Relaxed structures: Fddd SrN6(001) on F-43m LiAlSi(100)

2 cells of SrN6(001) on 4 of LiAlSi(100), with [100] along [001]; the film is strained by +2.2% and −3.2% in the plane and +1.6% along its normal. The learned potential PET-MAD placed the film on the substrate, for up to three pairs of terminations. DFT then relaxed up to 6 Å on each side of the interface, with the rest of the substrate held and the rest of the film rigid, and the same atoms of each slab alone.

The interface (32 Al, 32 Li, 84 N, 32 Si and 14 Sr atoms), relaxed in r2SCAN+rVV10:
194
Lattice="4.1781 4.1781 0 -8.3562 8.3562 0 0 0 60.48" pbc="T T F"
Si -0.01 6.267 7.665
Si -4.188 10.445 7.665
Li -1.831 2.086 8.942
Li -6.009 6.264 8.942
Li 1.826 2.086 8.959
Li -2.352 6.264 8.959
Al 0 4.77 9.503
Al -0.001 7.763 9.498
Al -4.179 8.948 9.503
Al -4.18 11.941 9.498
Si -2.091 4.177 10.785
Si 2.089 4.178 10.784
Si -6.269 8.355 10.785
Si -2.09 8.356 10.784
Al -2.088 6.265 12.229
Al 2.087 6.267 12.229
Al -6.266 10.443 12.229
Al -2.091 10.445 12.229
Li -0.001 0.028 12.293
Li -4.179 4.206 12.293
Li -0.001 4.151 12.294
Li -4.179 8.329 12.294
Si 0 2.089 13.736
Si -4.178 6.267 13.736
Si 0 6.267 13.736
Si -4.178 10.445 13.736
Al 0 0 15.213
Li -2.089 2.089 15.213
Li 2.089 2.089 15.213
Al -4.178 4.178 15.213
Al 0 4.178 15.213
Li -6.267 6.267 15.213
Li -2.089 6.267 15.213
Al -4.178 8.356 15.213
Si -2.089 4.178 16.69
Si 2.089 4.178 16.69
Si -6.267 8.356 16.69
Si -2.089 8.356 16.69
Li 0 0 18.167
Al -2.089 2.089 18.167
Al 2.089 2.089 18.167
Li -4.178 4.178 18.167
Li 0 4.178 18.167
Al -6.267 6.267 18.167
Al -2.089 6.267 18.167
Li -4.178 8.356 18.167
Si 0 2.089 19.644
Si -4.178 6.267 19.644
Si 0 6.267 19.644
Si -4.178 10.445 19.644
Al 0 0 21.122
Li -2.089 2.089 21.122
Li 2.089 2.089 21.122
Al -4.178 4.178 21.122
Al 0 4.178 21.122
Li -6.267 6.267 21.122
Li -2.089 6.267 21.122
Al -4.178 8.356 21.122
Si -2.089 4.178 22.599
Si 2.089 4.178 22.599
Si -6.267 8.356 22.599
Si -2.089 8.356 22.599
Li 0 0 24.076
Al -2.089 2.089 24.076
Al 2.089 2.089 24.076
Li -4.178 4.178 24.076
Li 0 4.178 24.076
Al -6.267 6.267 24.076
Al -2.089 6.267 24.076
Li -4.178 8.356 24.076
Si 0 2.089 25.553
Si -4.178 6.267 25.553
Si 0 6.267 25.553
Si -4.178 10.445 25.553
Li -2.101 2.13 27.027
Li 2.092 2.094 27.02
Al -0.02 4.195 27.049
Li -2.074 6.265 27.032
Al -4.162 8.327 27.011
Al -8.311 8.378 26.973
Al -0.044 8.34 27.105
Li -2.092 10.411 27.054
Si -6.183 8.343 28.444
Si 2.076 4.218 28.518
Si -2.078 4.175 28.608
Si -2.17 8.366 28.574
Li 0.088 0.203 29.566
Al -2.889 6.26 29.753
Al -6.045 10.448 29.896
Al -1.841 2.079 30.024
Li 0.074 3.902 30.065
Al -2.262 10.552 30.084
Li -0.256 8.18 30.297
Li -4.216 8.503 30.412
N -4.203 10.447 30.739
N 0.786 6.574 31.306
N -7.758 8.338 31.39
N -4.531 11.647 31.378
Si 0.325 1.759 31.544
Si -4.445 6.265 31.593
N 0.053 5.719 31.732
N -0.672 4.899 32.093
Sr -2.894 4.168 33.44
Sr -5.157 10.105 33.36
N 0.38 6.16 34.69
N -7.229 8.084 34.747
N -4.22 12.256 34.683
N -1.958 6.197 34.828
N -0.79 6.178 34.779
N -6.059 8.088 34.783
N -3.081 9.23 34.753
N -1.912 9.201 34.843
N 1.347 2.924 34.887
N -0.992 3.035 34.907
N 0.177 2.983 34.893
N -4.925 4.987 34.949
Sr 2.278 5.052 36.212
Sr -4.019 7.162 36.209
N -2.96 4.027 37.611
N -2.393 5.049 37.589
N 0.644 7.186 37.591
N -5.623 9.275 37.591
N -5.049 10.294 37.611
N -4.482 11.316 37.589
N -0.395 1.962 37.948
N 0.171 2.984 37.931
N -2.484 8.229 37.948
N -1.919 9.252 37.931
N 0.737 4.005 37.962
N -5.53 6.094 37.962
Sr -0.871 6.114 39.292
Sr -7.138 8.203 39.292
N -0.752 1.035 40.744
N -2.965 4.022 40.712
N -1.8 4.173 40.71
N 2.259 5.065 40.741
N -4.008 7.154 40.741
N -2.841 7.302 40.744
N 0.046 8.063 40.711
N -6.221 10.152 40.711
N -5.054 10.29 40.712
N -3.889 10.44 40.71
N 1.093 4.934 40.75
N -5.174 7.023 40.75
Sr 0.169 2.983 42.154
Sr -1.92 9.25 42.154
N -1.445 5.097 43.487
N -0.871 6.116 43.506
N -0.304 7.138 43.484
N -7.138 8.205 43.506
N -6.572 9.227 43.484
N -3.534 11.364 43.487
N 1.694 4.051 43.844
N 2.26 5.074 43.826
N -4.573 6.14 43.844
N -4.008 7.162 43.826
N -1.352 1.916 43.858
N -3.441 8.183 43.858
Sr -2.96 4.025 45.188
Sr -5.049 10.293 45.188
N -0.996 2.845 46.646
N 0.17 2.976 46.637
N 1.337 3.124 46.639
N -4.93 5.213 46.639
N -2.043 5.974 46.607
N -0.876 6.112 46.608
N 0.289 6.262 46.606
N -7.143 8.2 46.608
N -5.979 8.351 46.606
N -3.085 9.112 46.646
N -1.919 9.243 46.637
N -4.132 12.241 46.607
Sr 2.255 5.072 48.104
Sr -4.012 7.161 48.104
N -2.965 4.029 49.541
N -5.054 10.296 49.541
N -2.96 5.198 49.559
N 1.21 7.038 49.554
N -5.058 9.127 49.554
N -5.049 11.465 49.559
N 0.094 1.821 49.658
N 0.168 2.987 49.684
N 0.242 4.152 49.671
N -6.026 6.242 49.671
N -1.995 8.088 49.658
N -1.921 9.254 49.684
Sr -0.876 6.126 50.976
Sr -7.143 8.215 50.976
N -2.97 4.047 52.661
N -2.017 4.723 52.671
N 0.257 7.548 52.657
N -6.01 9.637 52.657
N -5.059 10.314 52.661
N -4.107 10.99 52.671

The strained slab of Fddd SrN6(001) alone (84 N and 14 Sr atoms), relaxed in r2SCAN+rVV10:
98
Lattice="4.1781 4.1781 0 -8.3562 8.3562 0 0 0 34.56" pbc="T T F"
N -1.438 5.076 6.829
N -0.81 6.063 6.824
N -0.182 7.05 6.809
N -7.076 8.15 6.824
N -6.448 9.137 6.809
N -3.525 11.341 6.829
Sr -2.921 3.99 8.457
Sr -5.01 10.257 8.457
N 0.338 6.014 9.85
N -2.001 6.147 9.846
N -5.929 8.103 9.85
N -4.09 12.414 9.846
N -0.959 2.931 9.877
N 0.212 2.949 9.861
N 1.382 2.965 9.871
N -4.885 5.054 9.871
N -0.832 6.081 9.861
N -7.099 8.17 9.861
N -3.048 9.199 9.877
N -1.877 9.216 9.861
Sr 2.304 5.035 11.318
Sr -3.963 7.124 11.318
N -2.901 3.98 12.721
N -2.335 5.002 12.7
N 0.703 7.139 12.702
N -5.564 9.228 12.702
N -4.99 10.247 12.721
N -4.424 11.269 12.7
N 0.229 2.938 13.041
N -1.86 9.205 13.041
N -0.336 1.915 13.059
N 0.795 3.958 13.072
N -5.472 6.047 13.072
N -2.425 8.182 13.059
Sr -0.813 6.068 14.403
Sr -7.08 8.157 14.403
N -2.907 3.976 15.823
N -1.742 4.126 15.821
N 0.104 8.016 15.822
N -6.163 10.105 15.822
N -4.996 10.243 15.823
N -3.831 10.394 15.821
N -0.694 0.988 15.854
N 1.152 4.888 15.861
N 2.318 5.019 15.852
N -5.115 6.977 15.861
N -3.95 7.108 15.852
N -2.783 7.255 15.854
Sr 0.227 2.936 17.265
Sr -1.862 9.204 17.265
N -1.386 5.05 18.597
N -0.812 6.069 18.617
N -0.246 7.091 18.595
N -7.08 8.158 18.617
N -6.513 9.18 18.595
N -3.475 11.317 18.597
N 2.318 5.027 18.937
N -3.949 7.116 18.937
N -1.294 1.869 18.968
N 1.753 4.004 18.954
N -4.514 6.093 18.954
N -3.383 8.136 18.968
Sr -2.902 3.979 20.299
Sr -4.991 10.246 20.299
N 0.228 2.929 21.748
N -1.985 5.927 21.718
N -0.818 6.065 21.718
N 0.347 6.216 21.716
N -7.085 8.154 21.718
N -5.92 8.305 21.716
N -1.86 9.197 21.748
N -4.074 12.194 21.718
N -0.937 2.799 21.756
N 1.395 3.077 21.75
N -4.872 5.166 21.75
N -3.026 9.066 21.756
Sr 2.313 5.026 23.215
Sr -3.954 7.115 23.215
N -2.907 3.982 24.651
N -2.902 5.151 24.669
N 1.268 6.991 24.665
N -4.999 9.08 24.665
N -4.996 10.249 24.651
N -4.991 11.418 24.669
N 0.153 1.774 24.769
N 0.226 2.94 24.795
N 0.3 4.106 24.781
N -5.967 6.195 24.781
N -1.936 8.041 24.769
N -1.863 9.207 24.795
Sr -0.818 6.079 26.087
Sr -7.085 8.168 26.087
N -2.911 4 27.772
N -1.959 4.676 27.782
N 0.315 7.501 27.767
N -5.952 9.59 27.767
N -5 10.267 27.772
N -4.048 10.943 27.782

The interface (32 Al, 32 Li, 84 N, 32 Si and 14 Sr atoms), relaxed in r2SCAN+rVV10:
194
Lattice="4.1781 4.1781 0 -8.3562 8.3562 0 0 0 60.48" pbc="T T F"
Si -0.01 6.267 7.421
Si -4.188 10.445 7.421
Li -1.831 2.086 8.698
Li 1.826 2.086 8.715
Li -6.009 6.264 8.698
Li -2.352 6.264 8.715
Al 0 4.77 9.26
Al -0.001 7.763 9.255
Al -4.179 8.948 9.26
Al -4.18 11.941 9.255
Si -2.091 4.177 10.542
Si 2.089 4.178 10.541
Si -6.269 8.355 10.542
Si -2.09 8.356 10.541
Li -0.001 0.028 12.049
Li -4.179 4.206 12.049
Li -0.001 4.151 12.05
Al -2.088 6.265 11.985
Al 2.087 6.267 11.985
Li -4.179 8.329 12.05
Al -6.266 10.443 11.985
Al -2.091 10.445 11.985
Si 0 2.089 13.492
Si -4.178 6.267 13.492
Si 0 6.267 13.492
Si -4.178 10.445 13.492
Al 0 0 14.969
Li -2.089 2.089 14.969
Li 2.089 2.089 14.969
Al -4.178 4.178 14.969
Al 0 4.178 14.969
Li -6.267 6.267 14.969
Li -2.089 6.267 14.969
Al -4.178 8.356 14.969
Si -2.089 4.178 16.446
Si 2.089 4.178 16.446
Si -6.267 8.356 16.446
Si -2.089 8.356 16.446
Li 0 0 17.923
Al -2.089 2.089 17.923
Al 2.089 2.089 17.923
Li -4.178 4.178 17.923
Li 0 4.178 17.923
Al -6.267 6.267 17.923
Al -2.089 6.267 17.923
Li -4.178 8.356 17.923
Si 0 2.089 19.401
Si -4.178 6.267 19.401
Si 0 6.267 19.401
Si -4.178 10.445 19.401
Al 0 0 20.878
Li -2.089 2.089 20.878
Li 2.089 2.089 20.878
Al -4.178 4.178 20.878
Al 0 4.178 20.878
Li -6.267 6.267 20.878
Li -2.089 6.267 20.878
Al -4.178 8.356 20.878
Si -2.089 4.178 22.355
Si 2.089 4.178 22.355
Si -6.267 8.356 22.355
Si -2.089 8.356 22.355
Li 0 0 23.832
Al -2.089 2.089 23.832
Al 2.089 2.089 23.832
Li -4.178 4.178 23.832
Li 0 4.178 23.832
Al -6.267 6.267 23.832
Al -2.089 6.267 23.832
Li -4.178 8.356 23.832
Si 0 2.089 25.309
Si -4.178 6.267 25.309
Si 0 6.267 25.309
Si -4.178 10.445 25.309
Li -2.072 6.273 26.746
Al 0.019 4.178 26.79
Li 2.076 6.248 26.771
Al -8.342 8.35 26.802
Al -4.221 8.349 26.816
Al -0.034 8.363 26.797
Li -6.237 10.442 26.773
Li -2.129 10.442 26.774
Si -2.101 4.179 28.206
Si 2.174 4.183 28.277
Si -2.185 8.331 28.311
Si -6.287 8.352 28.353
Al 1.514 2.157 29.535
Al -2.746 6.184 29.536
Al -5.786 6.213 29.565
Al -1.733 2.137 29.652
Li -0.056 4.538 29.762
Li -0.069 7.945 29.86
Li 4.136 4.197 30.638
N 0.637 6.24 30.604
Li -4.315 8.392 30.586
Si 0.003 2.516 31.304
Si -4.259 5.848 31.37
N 0.684 6.073 31.792
N -3.976 9.387 32.297
N -4.218 10.528 32.418
N -4.456 11.668 32.497
N 0.755 5.895 32.916
Sr -2.981 7.531 33.808
Sr -0.995 1.178 33.983
N -3.907 5.435 35.208
N -5.078 5.452 35.203
N -2.072 9.648 35.165
N 2.286 3.23 35.304
N -0.054 3.331 35.258
N 1.116 3.281 35.295
N -1.04 6.532 35.333
N -6.121 8.542 35.311
N -4.949 8.524 35.307
N -7.291 8.563 35.344
N 0.122 6.479 35.485
N 1.278 6.41 35.645
Sr -4.034 10.641 36.743
Sr -1.967 4.429 36.761
N -0.929 1.304 38.141
N -0.363 2.326 38.12
N 2.675 4.463 38.122
N -3.592 6.552 38.122
N -3.018 7.571 38.141
N -2.452 8.593 38.12
N -0.453 5.506 38.479
N 0.112 6.529 38.461
N 0.678 7.549 38.493
N -6.72 7.595 38.479
N -6.155 8.618 38.461
N -5.589 9.638 38.493
Sr 1.159 3.391 39.823
Sr -5.108 5.48 39.823
N -0.935 1.299 41.243
N 0.23 1.45 41.241
N 2.077 5.34 41.242
N -4.191 7.429 41.242
N -3.024 7.567 41.243
N -1.859 7.717 41.241
N -3.143 4.3 41.281
N -1.978 4.431 41.272
N -0.811 4.579 41.275
N -5.232 10.568 41.281
N -4.066 10.698 41.272
N -2.9 10.846 41.275
Sr 0.11 6.527 42.685
Sr -6.157 8.616 42.685
N 0.586 2.374 44.017
N 1.16 3.393 44.037
N 1.726 4.415 44.015
N -5.107 5.482 44.037
N -4.541 6.504 44.015
N -1.503 8.641 44.017
N -2.542 3.417 44.375
N -1.977 4.44 44.357
N -1.411 5.46 44.388
N -4.631 9.684 44.375
N -4.066 10.707 44.357
N -3.5 11.727 44.388
Sr -0.93 1.302 45.719
Sr -3.019 7.569 45.719
N -0.012 3.251 47.138
N 1.154 3.389 47.138
N 2.319 3.539 47.137
N -5.113 5.478 47.138
N -3.948 5.628 47.137
N -2.102 9.518 47.138
N -1.054 6.389 47.176
N 0.112 6.52 47.168
N 1.278 6.668 47.17
N -7.321 8.479 47.176
N -6.156 8.609 47.168
N -4.989 8.757 47.17
Sr -1.981 4.437 48.643
Sr -4.07 10.704 48.643
N -0.934 1.304 50.069
N -0.878 2.472 50.091
N 3.189 4.314 50.092
N 0.097 5.356 50.137
N -3.079 6.403 50.092
N -6.17 7.445 50.137
N -3.023 7.571 50.069
N 0.123 7.695 50.141
N -2.967 8.739 50.091
N -6.144 9.784 50.141
N 0.11 6.526 50.159
N -6.157 8.615 50.159
Sr 1.153 3.395 51.559
Sr -5.115 5.484 51.559
N -0.884 4.032 52.96
N -1.982 4.438 52.955
N -3.082 4.842 52.967
N -2.973 10.299 52.96
N -4.072 10.705 52.955
N -5.171 11.109 52.967

The strained slab of Fddd SrN6(001) alone (84 N and 14 Sr atoms), relaxed in r2SCAN+rVV10:
98
Lattice="4.1781 4.1781 0 -8.3562 8.3562 0 0 0 33.6" pbc="T T F"
N -1.75 3.287 6.617
N -2.091 4.407 6.611
N -2.432 5.527 6.59
N -3.823 9.559 6.613
N -4.174 10.677 6.611
N -4.525 11.793 6.593
Sr -1.017 1.276 7.943
Sr -3.102 7.545 7.941
N 2.258 3.34 9.37
N -0.084 3.379 9.353
N 1.087 3.359 9.38
N -5.179 5.449 9.38
N -4.008 5.431 9.367
N -1.131 6.555 9.449
N -7.398 8.643 9.449
N -6.228 8.585 9.449
N -2.172 9.646 9.355
N 1.21 6.434 9.48
N 0.04 6.496 9.452
N -5.057 8.525 9.473
Sr -2.04 4.409 10.83
Sr -4.129 10.676 10.83
N -0.983 1.272 12.241
N -0.417 2.294 12.22
N 2.621 4.431 12.222
N -3.647 6.52 12.222
N -3.073 7.539 12.241
N -2.506 8.562 12.22
N -0.507 5.474 12.579
N 0.058 6.497 12.561
N 0.624 7.518 12.592
N -6.775 7.564 12.579
N -6.209 8.586 12.561
N -5.643 9.607 12.592
Sr 1.105 3.36 13.923
Sr -5.162 5.449 13.923
N -0.989 1.268 15.343
N 0.176 1.419 15.341
N 2.022 5.308 15.342
N -4.245 7.397 15.342
N -3.078 7.535 15.343
N -1.913 7.686 15.341
N -3.197 4.269 15.381
N -2.032 4.4 15.372
N -0.865 4.548 15.374
N -5.286 10.536 15.381
N -4.121 10.667 15.372
N -2.954 10.815 15.374
Sr 0.056 6.496 16.785
Sr -6.211 8.585 16.785
N 0.532 2.342 18.117
N 1.106 3.361 18.137
N 1.672 4.383 18.115
N -5.162 5.45 18.137
N -4.595 6.473 18.115
N -1.557 8.609 18.117
N -2.596 3.385 18.474
N -2.031 4.408 18.457
N -1.465 5.428 18.488
N -4.686 9.653 18.474
N -4.12 10.675 18.457
N -3.554 11.696 18.488
Sr -0.984 1.271 19.819
Sr -3.073 7.538 19.819
N -0.067 3.219 21.238
N 1.1 3.357 21.238
N 2.265 3.508 21.236
N -5.167 5.446 21.238
N -4.002 5.597 21.236
N -2.156 9.486 21.238
N -1.108 6.358 21.276
N 0.057 6.489 21.268
N 1.224 6.636 21.27
N -7.376 8.447 21.276
N -6.21 8.578 21.268
N -5.043 8.726 21.27
Sr -2.035 4.405 22.743
Sr -4.124 10.673 22.743
N -0.988 1.272 24.169
N -0.932 2.44 24.191
N 3.134 4.282 24.192
N 0.043 5.324 24.237
N -3.133 6.371 24.192
N -6.224 7.414 24.237
N -3.077 7.54 24.169
N 0.069 7.663 24.241
N -3.021 8.707 24.191
N -6.198 9.752 24.241
N 0.056 6.494 24.259
N -6.211 8.583 24.259
Sr 1.098 3.364 25.658
Sr -5.169 5.453 25.658
N -0.938 4 27.059
N -2.037 4.407 27.055
N -3.136 4.81 27.067
N -3.027 10.268 27.059
N -4.126 10.674 27.055
N -5.226 11.077 27.067

The interface (32 Al, 32 Li, 84 N, 32 Si and 14 Sr atoms), relaxed in r2SCAN+rVV10:
194
Lattice="4.1781 4.1781 0 -8.3562 8.3562 0 0 0 57.6" pbc="T T F"
Li -2.073 4.333 6.56
Li -6.251 8.512 6.56
Al 2.087 5.157 6.764
Al -2.091 9.335 6.764
Si 0.026 2.069 7.196
Si -4.152 6.247 7.196
Si -0.021 6.25 7.2
Si -4.199 10.429 7.2
Al 0.003 0.024 8.749
Li 2.092 2.113 8.663
Al -4.175 4.202 8.749
Al -0.002 4.197 8.748
Li -2.086 6.292 8.663
Al -4.18 8.375 8.748
Li -2.09 2.194 8.954
Li -6.268 6.372 8.954
Si 2.089 4.144 10.271
Si -2.089 4.223 10.289
Si -2.089 8.322 10.271
Si -6.267 8.401 10.289
Li 0 0 11.732
Al -2.089 2.089 11.732
Al 2.089 2.089 11.732
Li -4.178 4.178 11.732
Li 0 4.178 11.732
Al -6.267 6.267 11.732
Al -2.089 6.267 11.732
Li -4.178 8.356 11.732
Si 0 2.089 13.21
Si -4.178 6.267 13.21
Si 0 6.267 13.21
Si -4.178 10.445 13.21
Al 0 0 14.687
Li -2.089 2.089 14.687
Li 2.089 2.089 14.687
Al -4.178 4.178 14.687
Al 0 4.178 14.687
Li -6.267 6.267 14.687
Li -2.089 6.267 14.687
Al -4.178 8.356 14.687
Si -2.089 4.178 16.164
Si 2.089 4.178 16.164
Si -6.267 8.356 16.164
Si -2.089 8.356 16.164
Li 0 0 17.641
Al -2.089 2.089 17.641
Al 2.089 2.089 17.641
Li -4.178 4.178 17.641
Li 0 4.178 17.641
Al -6.267 6.267 17.641
Al -2.089 6.267 17.641
Li -4.178 8.356 17.641
Si 0 2.089 19.118
Si -4.178 6.267 19.118
Si 0 6.267 19.118
Si -4.178 10.445 19.118
Al 0 0 20.596
Li -2.089 2.089 20.596
Li 2.089 2.089 20.596
Al -4.178 4.178 20.596
Al 0 4.178 20.596
Li -6.267 6.267 20.596
Li -2.089 6.267 20.596
Al -4.178 8.356 20.596
Si -2.089 4.178 22.073
Si 2.089 4.178 22.073
Si -6.267 8.356 22.073
Si -2.089 8.356 22.073
Li 0 0 23.55
Al -2.089 2.089 23.55
Al 2.089 2.089 23.55
Li -4.178 4.178 23.55
Li 0 4.178 23.55
Al -6.267 6.267 23.55
Al -2.089 6.267 23.55
Li -4.178 8.356 23.55
Si 0.015 2.085 25.023
Si 0 6.231 25.031
Si -4.136 10.45 25.032
Si -4.23 6.303 25.051
Li -2.062 6.429 26.294
Li -6.195 10.467 26.35
Li -2.065 2.152 26.428
Al -0.115 8.373 26.469
Al 0.072 4.12 26.565
Li -6.315 6.354 26.65
Al -8.31 8.381 26.559
Al -4.194 8.432 26.66
Si -2.196 4.228 27.881
Si 2.207 4.393 28.005
Si -2.093 8.511 28.112
Si -6.304 8.383 28.206
Al -2.889 6.38 28.603
Al 1.659 2.284 28.813
Li 0.387 6.067 28.826
N -3.04 3.579 29.421
Li -5.539 6.271 29.787
N 0.147 2.589 30.049
N -3.68 4.354 30.219
N -3.63 5.698 30.154
N -0.126 3.709 30.339
N -0.345 4.817 30.545
Sr 0.097 0.304 31.139
Sr -1.655 6.924 31.556
N -6.115 7.685 32.412
N -4.962 7.811 32.597
N 2.507 5.7 32.728
N -4.862 10.869 32.673
N 1.154 2.435 32.805
N 2.32 2.476 32.754
N -3.814 7.923 32.79
N 1.354 5.785 32.932
N -3.839 4.815 32.983
N -2.673 4.783 32.952
N -0.832 9.021 32.971
N 0.209 5.881 33.163
Sr -0.743 3.626 34.29
Sr -2.882 9.965 34.274
N 0.323 0.48 35.681
N 0.889 1.502 35.659
N -2.34 5.728 35.661
N -1.766 6.747 35.681
N -1.2 7.769 35.659
N -4.429 11.995 35.661
N -2.248 2.547 36.032
N 0.799 4.682 36.019
N 1.364 5.705 36.001
N -5.469 6.771 36.019
N -4.903 7.794 36.001
N -4.337 8.815 36.032
Sr 2.411 2.568 37.363
Sr -3.856 4.657 37.363
N 0.317 0.476 38.783
N -1.891 3.477 38.821
N -0.726 3.608 38.812
N 0.441 3.755 38.814
N 3.329 4.516 38.782
N -5.826 5.844 38.814
N -2.939 6.605 38.782
N -1.772 6.743 38.783
N -0.607 6.894 38.781
N -6.874 8.983 38.781
N -3.98 9.744 38.821
N -2.815 9.875 38.812
Sr 1.362 5.704 40.224
Sr -4.905 7.793 40.224
N 2.412 2.569 41.577
N 2.978 3.591 41.555
N -3.855 4.658 41.577
N -3.289 5.68 41.555
N -0.251 7.817 41.557
N -6.519 9.906 41.557
N -1.29 2.593 41.914
N -0.725 3.616 41.897
N -0.159 4.636 41.928
N -6.426 6.725 41.928
N -3.379 8.861 41.914
N -2.814 9.883 41.897
Sr 0.322 0.479 43.259
Sr -1.767 6.746 43.259
N -1.648 1.666 44.71
N 1.24 2.427 44.678
N 2.406 2.565 44.678
N -3.861 4.654 44.678
N -2.696 4.805 44.676
N 0.198 5.566 44.716
N 1.363 5.697 44.708
N -6.069 7.655 44.716
N -4.904 7.786 44.708
N -3.737 7.934 44.71
N -0.85 8.694 44.678
N -4.785 11.072 44.676
Sr -0.729 3.613 46.183
Sr -2.818 9.88 46.183
N 0.318 0.48 47.609
N 0.374 1.648 47.631
N -1.827 5.579 47.632
N -1.771 6.747 47.609
N -1.715 7.915 47.631
N -3.916 11.847 47.632
N 1.349 4.532 47.676
N 1.362 5.702 47.699
N -4.918 6.622 47.676
N 1.375 6.871 47.681
N -4.905 7.791 47.699
N -4.892 8.96 47.681
Sr 2.404 2.572 49.098
Sr -3.863 4.661 49.098
N 0.368 3.208 50.499
N -0.731 3.615 50.495
N -1.83 4.018 50.507
N -1.721 9.476 50.499
N -2.819 9.882 50.495
N -3.919 10.285 50.507
